Relaxed crystal structures

Ca3Sc2Ti3O12 (Ia-3d), relaxed in r2SCAN:
{"group": "Ia-3d", "cell": {"a": 12.668}, "sites": [["Ca", "24c", 0.125, 0, 0.25], ["Sc", "16a", 0, 0, 0], ["Ti", "24d", 0.375, 0, 0.25], ["O", "96h", 0.0329, 0.0536, 0.6537]]}

Ca3Be3W2O12 (Ia-3d), relaxed in r2SCAN:
{"group": "Ia-3d", "cell": {"a": 11.883}, "sites": [["Ca", "24c", 0.125, 0, 0.25], ["W", "16a", 0, 0, 0], ["Be", "24d", 0.375, 0, 0.25], ["O", "96h", 0.0371, 0.0464, 0.6503]]}

Ca3Ga2Ti3O12 (Ia-3d), relaxed in r2SCAN:
{"group": "Ia-3d", "cell": {"a": 12.447}, "sites": [["Ca", "24c", 0.125, 0, 0.25], ["Ga", "16a", 0, 0, 0], ["Ti", "24d", 0.375, 0, 0.25], ["O", "96h", 0.0318, 0.0494, 0.6489]]}

Ca3Bi2Ti3O12 (Ia-3d), relaxed in r2SCAN:
{"group": "Ia-3d", "cell": {"a": 13.111}, "sites": [["Ca", "24c", 0.125, 0, 0.25], ["Bi", "16a", 0, 0, 0], ["Ti", "24d", 0.375, 0, 0.25], ["O", "96h", 0.035, 0.0615, 0.6631]]}

Ca3Sc2Ti3O12 (P1), relaxed in r2SCAN:
{"group": "P1", "cell": {"a": 5.305, "b": 5.528, "c": 7.653, "alpha": 90.41, "beta": 90.3, "gamma": 90.34}, "sites": [["Sc", "1a", 0.98, 0.065, 0.25], ["Ca", "1a", 0.0203, 0.9492, 0.7528], ["Ca", "1a", 0.4964, 0.44, 0.7532], ["Ca", "1a", 0.5217, 0.549, 0.2526], ["Sc", "1a", 0.0126, 0.4994, 0.0059], ["Ti", "1a", 0.0134, 0.5115, 0.5007], ["Ti", "1a", 0.5068, -0.0071, -0.0027], ["Ti", "1a", 0.4941, 0.0043, 0.4967], ["O", "1a", 0.1058, 0.4332, 0.2654], ["O", "1a", 0.9196, 0.5253, 0.7415], ["O", "1a", 0.5971, 0.0151, 0.7547], ["O", "1a", 0.3743, 0.9666, 0.2611], ["O", "1a", 0.7169, 0.2699, 0.0694], ["O", "1a", 0.3148, 0.6945, 0.5469], ["O", "1a", 0.2218, 0.186, 0.9595], ["O", "1a", 0.8232, 0.7964, 0.4394], ["O", "1a", 0.3375, 0.6933, 0.9632], ["O", "1a", 0.7254, 0.2695, 0.448], ["O", "1a", 0.82, 0.8141, 0.0737], ["O", "1a", 0.2247, 0.1999, 0.5555]]}

Ca3Sc2Ti3O12 (R3), relaxed in r2SCAN:
{"group": "R3", "cell": {"a": 5.314, "c": 29.31}, "sites": [["Sc", "3a", 0, 0, 0.075], ["Sc", "3a", 0, 0, 0.1757], ["Ca", "3a", 0, 0, 0.3183], ["Ti", "3a", 0, 0, 0.4243], ["Ti", "3a", 0, 0, 0.5707], ["Ca", "3a", 0, 0, 0.6795], ["Ca", "3a", 0, 0, 0.8131], ["Ti", "3a", 0, 0, 0.923], ["O", "9b", 0.6762, 0.9284, 0.1266], ["O", "9b", 0.2961, 0.0167, 0.3805], ["O", "9b", 0.6768, 0.9419, 0.6174], ["O", "9b", 0.3249, 0.0197, 0.8768]]}
